Relaxed structures: amorphous SiO2/HfO2 with an oxide layer of 75% Sc and 25% W

Each slab has the added oxide between SiO2 below and HfO2 above. Learned potentials melted, quenched and relaxed it. DFT then relaxed only its middle, for up to 12 steps.

A slab (Hf24O111Sc6Si24W2), relaxed in r2SCAN:
167
Lattice="10.5 0 0 0 10.5 0 0 0 29" pbc="T T F"
O 3.78 10.468 5.075
O 1.109 0.936 5.154
O 6.567 9.819 5.334
O 9.047 0.356 5.364
O 8.426 7.992 5.492
Si 2.573 0.771 5.835
Si 8.095 9.594 5.866
Si 10.237 1.318 5.989
O 10.096 2.97 5.999
O 6.473 6.124 5.991
Si 5.128 10.182 5.999
O 3.135 2.263 6.173
O 8.878 5.301 6.238
Si 7.968 6.648 6.348
O 5.051 3.951 6.518
O 5.435 1.147 6.681
O 4.681 8.892 6.884
Si 4.541 2.48 6.969
Si 9.962 4.317 6.961
Si 5.628 5.337 7.141
O 0.673 5.413 7.241
O 2.347 10.496 7.27
O 10.433 0.871 7.544
O 8.275 9.634 7.479
O 4.578 6.407 7.749
O 2.32 7.533 7.659
O 7.896 7.128 7.917
Si 3.906 7.888 7.898
Si 0.96 6.769 8.134
O 10.276 7.886 8.122
O 6.603 4.826 8.34
Si 1.273 0.52 8.374
O 9.624 3.639 8.408
Si 8.754 8.41 8.431
O 4.354 2.448 8.576
O 1.84 1.875 9.078
O 4.183 8.257 9.43
Si 3.111 2.737 9.557
O 2.653 4.291 9.557
O 1.093 9.972 9.576
O 1.074 6.38 9.688
Si 6.713 5.254 9.917
Si 9.342 3.754 10.005
O 8.537 8.749 9.962
O 6.343 6.811 10.136
O 8.275 4.932 10.307
Si 1.536 5.055 10.437
Si 5.235 7.888 10.635
O 8.876 2.353 10.661
O 0.255 4.104 10.768
O 5.751 4.377 10.877
O 3.519 2.408 11.122
O 5.782 9.305 11.154
Si 1.303 9.806 11.187
Si 8.873 9.06 11.496
O 2.564 8.967 11.664
O 10.48 9.029 11.712
O 8.475 0.05 11.895
O 1.475 0.793 11.855
Si 8.191 1.607 11.938
O 6.609 1.83 11.924
O 2.043 5.504 11.89
O 4.507 7.278 11.97
Sc 5.413 3.182 12.289
Si 2.704 1.681 12.429
O 8.157 7.997 12.494
Sc 2.726 7.289 12.765
Sc 4.759 9.569 12.801
O 3.954 0.957 13.128
O 2.131 2.879 13.327
O 8.805 2.161 13.362
Sc 1.152 4.539 13.43
O 6.994 4.053 13.831
O 0.54 7.382 13.783
O 9.752 4.53 13.876
Si 7.514 8.206 13.979
O 6.188 9.041 14.076
Si 8.545 3.536 14.162
O 3.438 8.595 14.16
O 2.419 5.765 14.419
O 8.779 9.079 14.734
O 7.479 6.807 14.818
O 6.608 1.092 14.928
W 10.385 8.291 15.111
O 4.857 5.685 15.317
Hf 6.684 5.176 15.561
O 1.101 9.505 15.599
Si 3.307 5.74 15.741
O 8.394 3.593 15.862
Sc 3.107 9.191 15.862
O 5.486 3.242 16.172
W 5.828 1.504 16.373
O 10.011 7.188 16.436
O 4.303 0.384 16.466
O 3.165 7.17 16.572
O 2.828 4.535 16.721
O 7.278 5.342 17.581
O 7.23 1.405 17.651
Hf 8.762 3.816 17.879
O 7.709 9.031 18.13
O 2.478 9.156 18.128
O 2.359 1.944 18.213
O 9.866 2.034 18.196
O 9.942 5.349 18.224
O 10.193 9.173 18.219
O 4.872 1.998 18.336
Hf 3.599 3.671 18.32
Sc 8.965 7.384 18.292
O 4.951 9.011 18.314
O 4.638 5.543 18.351
Hf 8.852 0.191 18.533
Hf 3.721 7.402 18.534
Hf 3.585 0.31 18.661
O 7.443 3.617 19.452
O 2.117 4.031 19.584
Hf 6.239 5.426 19.587
O 2.072 7.086 19.596
Hf 0.896 2.05 19.659
O 7.415 7.07 19.686
Hf 6.395 8.899 19.706
Hf 1.029 9.015 19.67
Hf 6.277 1.964 19.788
Hf 0.721 5.479 19.778
O 7.469 0.278 20.001
O 2.112 0.266 20.05
O 10.124 7.305 20.123
O 4.916 0.271 20.215
O 10.136 0.307 20.159
O 4.948 3.717 20.174
O 10.175 3.707 20.234
O 4.953 7.262 20.213
O 0.824 2 21.834
O 6.077 2 21.84
O 0.827 5.496 21.833
O 6.076 5.502 21.841
O 0.826 8.997 21.834
O 6.079 8.997 21.839
O 3.551 2.003 22.036
O 8.797 2.001 22.028
O 3.55 5.503 22.035
O 8.799 5.504 22.027
O 3.549 9.004 22.036
O 8.801 9.001 22.028
Hf 4.665 0.253 22.328
Hf 9.914 0.253 22.316
Hf 4.665 3.754 22.325
Hf 9.914 3.752 22.314
Hf 4.663 7.255 22.327
Hf 9.915 7.252 22.315
Hf 2.078 2.001 23.421
Hf 7.331 1.999 23.422
Hf 2.077 5.5 23.421
Hf 7.332 5.502 23.422
Hf 2.076 9.001 23.422
Hf 7.333 8.998 23.422
O 0.785 0.251 23.789
O 6.039 0.251 23.797
O 8.48 0.25 23.844
O 0.784 3.752 23.789
O 3.226 3.752 23.849
O 6.038 3.754 23.797
O 8.478 3.752 23.841
O 8.48 7.25 23.845
O 0.784 7.252 23.789
O 3.223 7.252 23.85
O 6.037 7.256 23.797
O 3.225 0.253 23.851

A slab (Hf24O111Sc6Si24W2), relaxed in r2SCAN:
167
Lattice="10.5 0 0 0 10.5 0 0 0 29" pbc="T T F"
O 0.8 4.905 5.199
O 2.121 7.28 5.183
O 0.813 2.128 5.545
O 3.674 9.359 5.488
O 4.831 1.484 5.593
O 10.127 7.461 5.554
O 3.021 3.514 5.66
Si 0.868 6.426 5.767
O 6.137 9.443 5.823
Si 1.425 3.586 5.948
O 0.05 10.174 5.957
Si 4.831 10.38 6.067
Si 3.241 7.932 6.155
Si 4.372 2.923 6.348
O 5.405 4.219 6.333
O 4.287 6.705 6.339
Si 9.913 8.779 6.508
O 6.742 6.724 6.576
Si 0.687 0.964 6.694
O 8.355 8.876 6.738
Si 6.857 8.357 6.82
Si 5.452 5.758 6.946
O 2.126 0.716 7.437
O 1.055 6.288 7.385
O 1.073 3.748 7.523
O 2.691 8.242 7.672
O 4.603 10.493 7.659
O 10.264 1.556 7.918
O 4.023 2.496 7.891
O 0.096 8.623 7.97
Si 3.498 0.993 8.289
Si 1.317 7.613 8.275
O 6.269 8.581 8.305
O 5.309 5.519 8.553
Si 0.381 2.865 8.677
O 9.612 3.666 9.256
O 3.426 0.7 9.849
O 1.448 7.217 9.828
O 1.429 2.709 9.902
O 7.188 4.301 9.915
Si 6.116 5.474 9.925
Si 6.167 8.288 9.87
O 6.94 6.874 10.117
Si 8.704 4.187 10.453
O 4.707 8.016 10.566
O 6.812 9.494 10.726
O 9.276 5.605 10.966
O 5.009 5.407 11.1
O 9.032 8.286 11.33
Si 1.734 7.614 11.361
O 8.83 0.431 11.524
Si 1.835 2.754 11.461
O 8.594 3.118 11.642
O 1.868 9.168 11.601
Sc 3.151 0.106 11.661
O 3.474 2.981 11.717
Si 4.562 6.842 11.742
Si 8.08 9.516 11.717
Si 9.411 6.845 11.973
O 1.527 1.298 12.138
O 2.975 6.809 12.051
O 1.023 3.91 12.274
O 0.513 7.039 12.318
Si 8.53 1.758 12.444
O 5.537 7.045 12.998
O 4.216 9.655 13.136
O 7.111 1.431 13.178
Si 3.915 3.16 13.303
O 8.565 6.646 13.309
O 7.551 9.36 13.322
O 9.537 1.768 13.655
Si 1.36 4.196 13.874
O 3.001 4.367 13.89
Sc 0.573 0.781 13.967
O 3.547 1.743 13.953
O 5.384 3.63 13.963
Si 7.178 0.223 14.272
O 0.04 9.192 14.264
Hf 6.966 7.134 14.373
Sc 1.143 7.4 14.476
O 0.727 5.477 14.552
O 1.133 2.812 14.685
O 2.866 8.233 14.946
W 4.286 9.397 14.911
O 5.773 0.182 14.962
O 8.248 0.174 15.519
O 6.971 5.497 15.545
O 5.5 8.173 15.48
Sc 2.573 1.941 15.734
W 5.632 3.935 15.793
O 0.855 0.623 16.034
O 8.16 7.733 16.029
Hf 9.639 9.134 16.009
O 3.601 0.095 16.109
O 4.443 5.358 16.145
O 7.051 2.869 16.24
O 4.499 2.688 16.467
O 0.438 7.57 16.451
Sc 7.763 1.311 17.336
Hf 7.71 6.189 17.454
O 9.493 2.241 17.745
O 2.192 2.484 17.663
O 9.388 4.953 17.717
O 6.08 4.737 17.816
O 9.545 10.094 17.824
O 5.989 0.091 17.953
O 2.356 5.378 18.006
Hf 4.362 6.107 18.034
Sc 4.136 0.985 18.055
Hf 0.636 1.095 18.089
Hf 0.464 6.264 18.065
O 2.381 10.474 18.203
O 6.24 7.282 18.363
O 9.047 7.299 18.537
O 3.855 7.953 18.625
O 7.473 2.363 19.174
O 4.233 2.578 19.322
Hf 9.348 3.592 19.304
Hf 2.352 3.702 19.305
O 0.891 7.781 19.31
Hf 5.884 9.109 19.265
Hf 6.009 3.617 19.511
Hf 9.533 8.943 19.494
Hf 2.441 9.052 19.484
O 0.671 2.522 19.637
O 0.554 5.005 19.818
O 4.247 5.094 19.818
O 7.701 4.89 19.908
O 7.694 9.756 19.891
O 4.243 10.185 19.927
O 0.589 10.271 19.928
O 2.427 3.775 21.535
O 5.924 3.777 21.537
O 9.426 3.771 21.539
O 9.425 9.02 21.549
O 2.426 9.023 21.551
O 5.925 9.024 21.551
O 2.427 1.049 21.738
O 5.929 1.049 21.74
O 9.427 1.044 21.743
O 2.426 6.301 21.735
O 5.931 6.301 21.74
O 9.428 6.299 21.736
Hf 0.677 5.187 22.021
Hf 4.177 5.189 22.021
Hf 7.679 5.187 22.024
Hf 0.678 10.435 22.034
Hf 4.177 10.436 22.034
Hf 7.676 10.434 22.036
Hf 2.428 2.526 23.12
Hf 5.928 2.525 23.121
Hf 9.428 2.521 23.123
Hf 2.427 7.768 23.13
Hf 5.929 7.77 23.132
Hf 9.429 7.767 23.13
O 0.68 3.815 23.491
O 4.173 3.817 23.491
O 7.673 3.814 23.493
O 4.177 6.622 23.55
O 0.677 9.062 23.506
O 4.176 9.062 23.506
O 7.672 9.061 23.507
O 0.678 1.377 23.552
O 4.178 1.378 23.551
O 7.678 1.376 23.556
O 0.677 6.621 23.552
O 7.683 6.621 23.554

A slab (Hf24O111Sc6Si24W2), relaxed in r2SCAN:
167
Lattice="10.5 0 0 0 10.5 0 0 0 29" pbc="T T F"
O 8.537 1.519 5.17
O 7.627 9.33 5.206
O 7.318 6.586 5.272
O 8.149 4.062 5.445
O 9.685 7.836 5.402
O 0.241 3.421 5.513
O 1.026 5.926 5.676
Si 9.214 2.897 5.829
O 5.529 4.662 5.817
Si 8.112 7.9 5.836
Si 7.677 0.293 5.901
Si 7.079 5.138 6.006
O 2.837 4.144 6.064
O 6.146 0.677 6.334
Si 1.261 4.443 6.314
Si 0.442 7.311 6.255
O 1.574 8.473 6.521
Si 4.309 4.074 6.743
O 4.557 2.524 7.055
O 8.451 0.153 7.319
O 9.367 2.627 7.427
O 7.882 7.853 7.457
O 7.405 5.312 7.598
Si 5.653 1.527 7.653
O 10.353 6.924 7.706
O 3.285 7.091 7.818
O 0.984 4.418 7.934
Si 2.449 8.462 7.904
Si 8.473 1.536 8.187
O 4.376 4.827 8.177
O 7.002 2.208 8.257
O 3.362 9.729 8.252
Si 7.291 6.694 8.446
O 5.745 7.101 8.595
O 5.392 0.499 8.839
Si 4.351 6.326 8.753
Si 0.21 7.379 9.247
O 1.428 8.414 9.166
Si 0.828 4.469 9.516
Si 4.046 10.482 9.531
O 8.868 1.122 9.687
O 3.258 1.399 9.754
O 9.948 3.773 10.022
O 0.702 6.015 10.015
O 7.761 6.254 9.952
O 9.569 8.201 10.053
O 3.67 6.459 10.187
O 1.942 3.585 10.322
O 0.82 1.141 10.466
Si 2.162 2.015 10.698
Si 9.819 1.01 10.943
O 4.298 9.731 10.896
O 5.576 5.176 11.212
Si 7.138 5.474 11.255
O 7.785 3.989 11.392
Si 9.364 3.802 11.52
Si 8.932 8.689 11.475
O 7.357 8.815 11.504
Si 4.277 6.084 11.638
O 9.466 10.239 11.874
O 9.47 2.217 12.061
O 2.496 1.766 12.273
Sc 5.566 9.084 12.302
O 3.14 5.216 12.355
O 10.075 4.831 12.533
O 4.75 7.341 12.461
O 7.606 6.209 12.618
O 9.628 7.77 12.625
O 6.265 0.964 13.088
Sc 1.513 5.43 13.271
Sc 8.205 1.365 13.656
Si 2.697 2.27 13.767
W 8.997 6.455 13.9
O 4.249 2.672 13.961
O 1.66 3.526 13.999
Si 5.582 1.84 14.274
O 5.728 9.015 14.355
O 0.177 6.311 14.533
O 6.892 2.719 14.705
O 8.296 5.068 14.907
O 2.939 6.203 14.899
O 2.214 1.327 15.031
O 9.65 1.917 14.999
O 8.302 7.729 14.999
O 7.795 0.107 15.256
Si 6.249 10.006 15.434
O 5.236 0.821 15.551
Hf 0.692 2.944 15.743
O 5.221 4.617 15.838
Sc 7.186 4.116 16.164
W 3.626 5.305 16.223
O 2.479 3.997 16.501
O 1.738 8.874 16.459
Sc 9.068 0.921 16.713
Hf 2.494 0.142 16.823
O 10.217 4.28 16.762
O 6.436 9.326 16.941
Hf 8.058 7.907 16.97
O 0.562 1.592 17.24
O 7.03 6.149 17.36
O 9.72 6.994 17.446
O 8.278 2.659 17.455
O 9.4 9.531 17.538
O 3.872 6.215 17.798
O 3.026 1.898 17.907
O 4.039 9.846 18.02
Hf 0.85 8.124 18.115
Hf 9.884 5.197 18.384
O 5.924 2.871 18.521
O 1.223 6.041 18.52
O 1.457 10.147 18.586
Hf 5.962 9.66 18.924
O 7.519 0.537 19.105
O 7.49 8.167 19.057
Hf 1.153 2.229 19.273
Hf 4.12 2.602 19.343
Hf 7.639 2.622 19.315
Hf 6.48 6.213 19.318
O 7.936 4.781 19.412
O 2.56 3.922 19.55
Hf 2.921 5.942 19.628
O 2.424 7.921 19.577
Sc 9.107 9.75 19.562
O 10.416 3.858 19.755
Hf 3.005 9.841 19.805
O 4.984 0.707 19.945
O 10.099 1.05 19.941
O 4.956 4.867 19.884
O 5.116 7.962 19.897
O 10.232 8.156 19.916
O 2.596 1.247 20.269
O 6.527 2.701 21.532
O 6.525 6.206 21.534
O 6.524 9.712 21.53
O 1.279 2.697 21.552
O 1.278 6.201 21.555
O 1.279 9.703 21.554
O 3.997 2.704 21.736
O 9.252 2.698 21.74
O 3.995 6.205 21.732
O 9.252 6.202 21.742
O 3.995 9.705 21.734
O 9.251 9.701 21.738
Hf 5.114 0.955 22.015
Hf 10.37 0.95 22.035
Hf 10.367 4.45 22.037
Hf 5.113 4.455 22.015
Hf 5.112 7.956 22.013
Hf 10.368 7.953 22.037
Hf 2.534 2.701 23.134
Hf 7.775 2.7 23.121
Hf 2.534 6.202 23.135
Hf 7.775 6.203 23.122
Hf 2.534 9.703 23.135
Hf 7.775 9.703 23.119
O 1.238 0.954 23.512
O 6.482 0.959 23.491
O 1.237 4.452 23.511
O 3.681 4.454 23.55
O 6.481 4.457 23.488
O 1.238 7.954 23.512
O 6.482 7.962 23.484
O 8.925 0.949 23.553
O 3.683 0.951 23.552
O 8.921 4.45 23.552
O 3.682 7.952 23.551
O 8.922 7.953 23.555

A slab (Hf24O111Sc6Si24W2), relaxed in r2SCAN:
167
Lattice="10.5 0 0 0 10.5 0 0 0 29" pbc="T T F"
O 0.289 7.352 5.145
O 8.168 8.371 5.144
O 7.539 0.433 5.304
O 5.524 9.154 5.275
O 8.546 5.795 5.353
O 2.95 8.216 5.35
O 7.878 3.098 5.679
Si 9.219 7.242 5.678
Si 7.068 9.426 5.745
O 3.415 0.221 6.006
Si 4.06 9.236 6.005
O 9.895 1.526 6.072
O 10.325 4.081 6.05
Si 1.636 7.568 6.072
Si 8.265 1.59 6.181
O 1.94 2.366 6.199
Si 8.732 4.411 6.172
Si 0.412 2.685 6.615
O 2.099 6.208 6.844
Si 2.875 1.327 7.05
O 9.375 7.399 7.296
O 1.203 8.597 7.261
O 7.112 9.356 7.377
O 4.313 8.902 7.556
O 4.19 2.051 7.695
O 8.316 4.594 7.716
O 7.849 1.303 7.759
O 9.588 9.929 8.009
Si 10.303 8.498 8.059
O 1.874 0.763 8.24
O 0.317 2.795 8.244
O 5.764 4.244 8.245
O 3.12 4.274 8.27
Si 2.657 5.803 8.319
Si 8.041 10.284 8.345
Si 4.426 3.384 8.598
O 3.954 6.67 8.775
Si 7.237 4.552 8.915
Si 4.027 8.249 9.007
Si 1.013 1.698 9.286
O 1.471 6.047 9.354
O 0.065 8.155 9.636
O 2.62 8.486 9.83
O 7.344 10.262 9.81
O 7.467 3.318 9.942
O 7.464 5.887 9.885
O 5.291 8.617 9.894
O 10.233 1.182 10.143
O 4.516 3.267 10.197
Si 1.412 7.438 10.188
O 2.26 1.944 10.349
O 4.732 0.572 10.561
Si 5.921 9.924 10.595
Si 3.352 1.134 11.281
Si 7.996 6.152 11.439
Si 7.584 3.365 11.554
Si 9.714 1.2 11.714
Si 4.549 3.653 11.743
O 1.527 6.778 11.701
O 9.22 7.17 11.819
O 8.308 1.999 11.962
O 8.438 4.676 11.987
O 3.665 4.957 12.104
O 6.35 9.493 12.069
O 2.668 0.019 12.172
O 6.097 3.637 12.229
O 9.519 10.17 12.245
O 6.851 6.862 12.332
O 3.902 2.286 12.425
O 0.416 1.747 12.607
Si 2.851 6.297 12.632
O 3.802 7.545 12.634
Sc 8.172 8.801 12.776
Sc 5.524 7.809 13.386
Hf 1.131 0.049 13.489
Sc 0.092 6.964 13.473
O 0.984 8.627 13.642
O 2.088 6.021 14.037
O 2.511 3.512 14.492
O 9.098 8.021 14.476
O 6.646 9.056 14.458
Sc 3.979 1.965 14.604
O 10.351 5.147 14.694
O 2.353 0.875 14.934
O 5.467 6.266 14.932
O 10.099 0.47 15.015
O 5.653 1.018 14.964
W 1.406 4.593 15.36
Si 6.101 10.094 15.592
O 4.751 3.606 15.852
Hf 9.422 9.334 15.907
W 5.765 5.018 16.141
O 7.454 4.457 16.164
O 4.784 9.513 16.343
Sc 0.963 1.073 16.395
O 0.789 3.196 16.501
O 0.804 9.374 16.513
O 7.539 10.074 16.526
O 1.841 5.441 16.946
O 5.836 5.578 17.884
O 2.414 0.479 18.046
O 10.006 0.646 17.962
O 9.533 5.813 18.097
O 9.329 8.603 18.052
O 2.574 8.319 18.242
O 6.038 8.261 18.207
Hf 7.856 4.56 18.289
Hf 4.269 9.457 18.307
O 5.888 0.364 18.375
Hf 0.59 4.47 18.378
O 9.393 3.322 18.519
Hf 0.888 9.436 18.504
Hf 7.521 9.572 18.593
O 6.978 3.059 19.095
O 4.111 2.765 19.34
O 1.032 2.834 19.513
Hf 9.705 1.639 19.626
Hf 2.601 1.613 19.729
Hf 5.741 1.749 19.746
Hf 5.838 6.896 19.743
Hf 9.44 7.107 19.705
Sc 2.648 7.011 19.832
O 7.718 5.593 20.049
O 0.659 8.065 19.951
O 4.339 8.192 19.995
O 7.937 0.503 20.06
O 0.837 5.522 20.057
O 7.731 8.151 20.062
O 0.76 0.318 20.186
O 4.136 0.266 20.194
O 4.247 5.672 20.177
O 2.513 1.495 21.823
O 6.01 1.492 21.821
O 9.513 1.49 21.821
O 2.506 6.744 21.817
O 6.013 6.741 21.819
O 9.515 6.741 21.819
O 2.511 4.217 22.012
O 6.013 4.215 22.013
O 9.512 4.212 22.008
O 2.513 9.469 22.014
O 6.012 9.465 22.011
O 9.513 9.465 22.01
Hf 0.763 0.085 22.304
Hf 4.263 0.086 22.305
Hf 7.763 0.083 22.303
Hf 0.761 5.335 22.301
Hf 4.262 5.333 22.3
Hf 7.764 5.332 22.302
Hf 2.512 2.75 23.405
Hf 6.012 2.748 23.404
Hf 9.512 2.748 23.403
Hf 2.511 7.998 23.401
Hf 6.012 7.998 23.401
Hf 9.512 7.997 23.402
O 0.762 1.457 23.777
O 4.263 1.458 23.778
O 7.762 1.456 23.773
O 0.76 3.899 23.83
O 4.261 3.9 23.831
O 7.764 3.899 23.831
O 0.762 6.706 23.775
O 4.258 6.708 23.768
O 7.764 6.706 23.771
O 0.761 9.148 23.831
O 4.263 9.148 23.831
O 7.761 9.147 23.83

A slab (Hf24O111Sc6Si24W2), relaxed in r2SCAN:
167
Lattice="10.5 0 0 0 10.5 0 0 0 29" pbc="T T F"
O 8.62 4.161 5.071
O 0.747 5.16 5.229
O 5.714 4.137 5.263
O 2.702 7.331 5.356
O 5.277 7.773 5.542
O 3.892 2.138 5.691
Si 7.195 4.681 5.741
O 7.341 6.293 5.68
Si 10.064 4.243 5.89
Si 2.022 5.938 5.945
O 3.81 9.864 5.868
O 3.202 4.806 5.979
Si 4.367 3.67 6.113
Si 3.845 8.242 6.11
O 0.061 2.708 6.239
O 7.486 8.92 6.328
Si 6.628 7.547 6.396
O 9.301 0.423 6.509
Si 3.911 0.792 6.649
O 9.757 8.275 7.242
Si 8.727 9.537 7.16
O 7.202 4.192 7.279
O 9.688 4.899 7.341
O 1.394 6.51 7.328
Si 9.943 1.676 7.364
O 5.21 1.019 7.644
O 2.667 0.768 7.659
O 4.679 3.568 7.703
O 3.847 7.892 7.714
O 6.277 7.185 7.963
Si 0.535 7.675 8.048
Si 8.517 4.153 8.198
O 8.979 2.593 8.315
O 1.433 8.998 8.292
O 0.371 0.977 8.495
Si 5.148 2.332 8.631
O 8.257 10.079 8.61
Si 1.675 0.043 8.696
Si 4.896 7.31 8.821
O 6.524 2.797 9.378
O 4.136 5.932 9.367
O 0.007 7.072 9.432
O 8.38 5.116 9.451
O 4.159 1.946 9.864
O 5.321 8.011 10.206
Si 8.416 10.281 10.225
O 1.91 10.477 10.333
O 9.948 10.057 10.598
O 7.922 1.21 10.811
Si 3.417 5.526 10.769
Si 7.121 2.592 10.9
O 1.869 5.931 10.902
Si 0.472 6.779 10.943
Si 8.323 5.264 11.049
O 7.577 9.228 11.12
O 3.506 4.001 11.21
O 6.956 6.099 11.343
Si 4.245 2.583 11.357
Si 0.821 9.816 11.398
O 8.133 3.716 11.486
Si 5.762 7.149 11.535
O 9.691 5.986 11.585
O 0.951 8.195 11.576
O 5.788 2.736 11.817
O 4.306 6.381 11.9
O 5.583 0.062 12.233
O 3.517 1.652 12.484
O 3.165 9.454 12.541
Si 6.817 9.537 12.542
O 6.028 8.106 12.775
Si 4.131 0.151 12.925
O 0.576 10.409 12.917
Sc 3.061 7.596 13.228
O 1.451 6.77 13.81
O 7.711 9.987 13.752
O 7.942 4.706 14.425
O 4.218 0.343 14.542
O 3.876 3.972 14.587
O 4.182 7.488 14.812
W 0.546 10.327 14.805
O 1.5 1.412 14.914
O 10.027 8.717 14.935
Hf 3.346 2.165 14.99
O 7.692 7.408 15.123
O 1.924 9.255 15.447
Hf 0.847 7.219 15.595
Sc 8.037 9.361 15.609
Sc 4.177 5.554 15.694
O 9.698 0.507 15.824
W 7.886 5.743 15.777
O 9.771 6.082 16.129
Sc 4.361 9.062 16.087
O 6.139 9.906 16.234
O 6.096 5.654 16.291
O 2.361 6.078 16.267
O 3.562 2.016 16.861
O 8.151 4.747 17.589
O 4.319 7.572 17.694
O 7.845 1.904 17.829
O 0.793 7.48 17.796
O 8.126 9.872 17.802
O 0.797 2.135 17.872
O 4.179 4.948 17.882
O 0.892 10.154 17.934
O 4.177 10.192 17.893
Hf 6.291 0.615 17.96
O 7.829 7.198 17.962
O 0.846 4.933 18.125
Hf 9.627 0.933 18.193
Hf 2.472 0.972 18.249
Hf 9.638 6.117 18.319
Hf 2.506 6.168 18.297
Sc 6.001 6.221 18.316
O 5.574 2.249 18.923
Sc 7.861 3.479 19.283
Hf 0.827 8.82 19.448
Hf 4.303 8.795 19.438
Hf 0.783 3.471 19.462
Hf 4.337 3.652 19.458
Hf 7.871 8.643 19.453
O 2.656 2.423 19.593
O 9.557 2.355 19.646
O 9.643 7.612 19.736
O 2.588 7.677 19.666
O 6.013 7.675 19.713
O 6.207 10.164 19.737
O 6.103 4.806 19.822
O 2.601 4.928 19.95
O 9.518 4.86 19.9
O 2.583 10.187 19.92
O 9.614 10.161 19.878
O 0.842 3.743 21.555
O 4.341 3.748 21.552
O 7.849 3.743 21.555
O 0.846 8.992 21.563
O 4.344 8.996 21.56
O 7.853 8.991 21.564
O 4.345 6.274 21.748
O 0.841 1.02 21.758
O 4.343 1.022 21.752
O 7.846 1.018 21.757
O 0.844 6.27 21.756
O 7.846 6.271 21.752
Hf 2.595 5.16 22.036
Hf 6.094 5.161 22.036
Hf 9.595 5.158 22.041
Hf 2.592 10.408 22.045
Hf 6.093 10.409 22.044
Hf 9.595 10.406 22.049
Hf 0.842 2.497 23.143
Hf 4.342 2.498 23.137
Hf 7.843 2.495 23.141
Hf 0.845 7.743 23.147
Hf 4.346 7.744 23.142
Hf 7.848 7.742 23.146
O 2.592 3.793 23.511
O 6.091 3.791 23.507
O 9.593 3.791 23.516
O 2.594 9.04 23.519
O 6.096 9.04 23.516
O 9.598 9.038 23.525
O 9.591 1.349 23.571
O 2.593 1.352 23.567
O 6.091 1.351 23.565
O 2.598 6.597 23.564
O 6.095 6.598 23.563
O 9.594 6.596 23.568
